Relaxed structures from a DFT study of one K atom on free-standing monolayer 1H-MoS2 with two neighbouring S vacancies in the upper face

They can include metastable forms and reference structures, such as a clean host or a free molecule. Learned potentials proposed many of the starting structures, and made any amorphous part.

A slab (KMo27S52, net moment 1 μB), relaxed in r2SCAN+rVV10:
80
Lattice="14.2758 8.2421 0 -14.2758 8.2421 0 0 0 17" pbc="T T F"
S -0.819 1.385 6.079
S 2.381 1.432 6.131
S 0.776 15.097 6.058
S -2.407 4.135 6.202
S 0.8 4.155 6.178
S -10.309 6.896 6.181
S -0.806 6.906 6.246
S 11.934 6.905 6.17
S 10.319 9.652 6.224
S 2.395 12.348 6.173
S -0.819 12.353 6.184
S -5.558 4.141 6.271
S 3.973 4.136 6.285
S 7.138 4.147 6.308
S -7.147 6.902 6.276
S -3.984 6.896 6.278
S 2.389 6.886 6.27
S 5.566 6.881 6.303
S 8.745 6.897 6.287
S -5.567 9.649 6.302
S -2.399 9.64 6.274
S 0.787 9.628 6.254
S 3.977 9.619 6.271
S 7.15 9.629 6.284
S -8.74 9.655 6.285
S -3.967 12.395 6.279
S 5.564 12.374 6.251
Mo 0.719 2.268 7.646
Mo -12.015 7.842 7.609
Mo 13.572 7.838 7.612
Mo 0.776 13.309 7.645
Mo -2.31 2.288 7.71
Mo 3.904 2.289 7.814
Mo -3.963 5.045 7.814
Mo -0.801 5.032 7.755
Mo 2.362 5.036 7.805
Mo -7.148 5.062 7.822
Mo 8.743 5.072 7.849
Mo -8.765 7.813 7.805
Mo -5.566 7.806 7.845
Mo -2.386 7.805 7.825
Mo 0.788 7.798 7.812
Mo 3.965 7.8 7.841
Mo 10.388 7.835 7.791
Mo -3.962 10.567 7.843
Mo -0.792 10.563 7.804
Mo 2.372 10.556 7.795
Mo 5.555 10.554 7.826
Mo 8.749 10.555 7.824
Mo -2.328 13.341 7.776
Mo 3.933 13.308 7.752
Mo 5.545 5.051 7.859
Mo 7.161 7.809 7.85
Mo -7.158 10.556 7.859
S 2.12 1.278 9.295
S 0.727 4.028 9.286
S -2.324 4.069 9.316
S -0.795 6.849 9.349
S -10.487 6.921 9.259
S 12.125 7.011 9.292
S 10.434 9.649 9.331
S -0.734 12.473 9.316
S 2.322 12.46 9.292
S -5.548 4.144 9.377
S 3.917 4.11 9.385
S 7.144 4.15 9.412
S -7.184 6.892 9.38
S -3.963 6.873 9.384
S 2.358 6.864 9.376
S 5.557 6.894 9.405
S 8.8 6.922 9.38
S -8.79 9.621 9.384
S -5.555 9.642 9.404
S -2.365 9.647 9.382
S 0.792 9.643 9.359
S 3.952 9.653 9.377
S 7.158 9.65 9.391
S -3.907 12.431 9.374
S 5.508 12.411 9.351
K 0.929 15.001 10.943

A slab (KMo27S52, net moment 1 μB), relaxed in r2SCAN+rVV10:
80
Lattice="14.2758 8.2421 0 -14.2758 8.2421 0 0 0 17" pbc="T T F"
K -0.815 16.008 5.616
S -0.809 1.368 8.087
S -11.861 9.629 8.104
S 0.784 15.093 8.089
S -2.402 4.108 8.188
S 0.806 4.124 8.163
S -10.295 6.869 8.163
S -0.799 6.869 8.239
S 10.299 9.622 8.195
S -0.786 12.344 8.199
S 2.36 12.343 8.191
S 5.554 12.349 8.239
S -2.367 15.113 8.16
S -5.559 4.115 8.25
S 3.977 4.112 8.254
S -7.134 6.867 8.254
S -3.973 6.865 8.261
S 2.384 6.862 8.254
S 5.553 6.858 8.279
S 8.724 6.863 8.26
S -8.719 9.621 8.254
S -5.554 9.614 8.279
S -2.385 9.611 8.263
S 0.789 9.604 8.252
S 3.963 9.603 8.261
S 7.134 9.604 8.262
S -7.136 12.358 8.279
S -3.964 12.358 8.261
Mo 0.781 2.211 9.61
Mo -11.961 7.799 9.613
Mo -0.763 16.041 9.622
Mo -2.344 2.24 9.686
Mo -0.798 4.99 9.745
Mo 0.775 13.33 9.691
Mo 3.929 13.29 9.746
Mo -7.147 5.033 9.804
Mo -3.961 5.013 9.794
Mo 2.367 5.006 9.782
Mo 5.546 5.023 9.83
Mo -8.75 7.78 9.782
Mo -5.557 7.774 9.825
Mo -2.378 7.773 9.812
Mo 0.79 7.769 9.804
Mo 3.959 7.776 9.825
Mo 7.148 7.78 9.824
Mo 10.359 7.802 9.764
Mo -10.349 10.502 9.779
Mo -7.147 10.525 9.83
Mo -3.958 10.534 9.825
Mo -0.787 10.54 9.8
Mo 2.366 10.539 9.795
Mo 5.547 10.529 9.811
Mo 8.738 10.524 9.798
Mo -5.536 13.282 9.823
Mo -2.334 13.305 9.765
S -2.33 4.02 11.297
S 0.746 3.971 11.257
S -0.791 6.809 11.338
S -10.455 6.891 11.26
S -12.095 9.494 11.272
S 10.414 9.607 11.316
S 2.323 12.448 11.299
S 5.508 12.385 11.338
S -0.743 12.45 11.317
S -2.2 15.21 11.285
S -5.548 4.11 11.356
S 3.925 4.078 11.357
S -3.957 6.839 11.368
S 2.36 6.83 11.362
S -7.174 6.862 11.362
S 5.552 6.862 11.383
S 8.782 6.888 11.356
S -8.775 9.593 11.357
S -5.551 9.61 11.383
S -2.363 9.617 11.37
S 0.791 9.615 11.357
S 3.949 9.628 11.368
S 7.151 9.62 11.369
S -7.132 12.361 11.384
S -3.914 12.396 11.357

A slab (KMo27S52, net moment 1 μB), relaxed in r2SCAN+rVV10:
80
Lattice="14.2758 8.2421 0 -14.2758 8.2421 0 0 0 17" pbc="T T F"
K 0.803 0.478 5.625
S -0.837 1.374 8.069
S -10.29 6.868 8.148
S 11.921 6.891 8.144
S -11.848 9.627 8.105
S 0.764 15.094 8.085
S -5.562 4.121 8.234
S -2.408 4.129 8.166
S 0.798 4.121 8.15
S 3.979 4.115 8.245
S -7.132 6.875 8.242
S -3.973 6.88 8.247
S -0.8 6.877 8.227
S 2.382 6.862 8.244
S 8.728 6.868 8.248
S -8.712 9.627 8.246
S 0.787 9.61 8.244
S 7.13 9.605 8.248
S 10.281 9.623 8.175
S 2.356 12.345 8.181
S 5.557 12.348 8.224
S -0.782 12.356 8.196
S 5.553 6.86 8.268
S -5.548 9.626 8.27
S -2.38 9.624 8.255
S 3.961 9.603 8.251
S -7.132 12.365 8.27
S -3.955 12.373 8.253
Mo 0.776 2.192 9.592
Mo -11.953 7.773 9.609
Mo 13.512 7.824 9.615
Mo -2.371 2.256 9.658
Mo -0.803 4.996 9.73
Mo 0.79 13.34 9.689
Mo 3.934 13.29 9.731
Mo -7.147 5.038 9.789
Mo -3.964 5.025 9.776
Mo 2.365 5.004 9.769
Mo 5.547 5.026 9.82
Mo 8.743 5.048 9.814
Mo -8.748 7.784 9.772
Mo -5.555 7.784 9.813
Mo -2.378 7.782 9.8
Mo 0.789 7.772 9.794
Mo 3.958 7.776 9.814
Mo 7.148 7.784 9.813
Mo 10.362 7.81 9.75
Mo -10.342 10.505 9.772
Mo -7.142 10.532 9.821
Mo -3.953 10.547 9.817
Mo -0.783 10.549 9.796
Mo 2.367 10.542 9.786
Mo 5.546 10.53 9.799
Mo 8.733 10.529 9.783
Mo -2.327 13.324 9.759
S 0.739 3.96 11.235
S -2.34 4.028 11.279
S -5.548 4.117 11.34
S 3.923 4.081 11.347
S -0.792 6.813 11.326
S 2.358 6.828 11.35
S -10.445 6.883 11.255
S -7.171 6.867 11.349
S 8.785 6.896 11.344
S 12.079 6.985 11.275
S -12.097 9.481 11.256
S -8.77 9.597 11.349
S 0.793 9.617 11.35
S 10.408 9.617 11.302
S -3.909 12.409 11.348
S 2.334 12.45 11.292
S 5.511 12.386 11.325
S -0.736 12.461 11.309
S 7.146 4.126 11.375
S -3.957 6.847 11.355
S 5.552 6.865 11.372
S -5.546 9.619 11.374
S -2.361 9.625 11.362
S 3.95 9.628 11.357
S 7.15 9.624 11.357
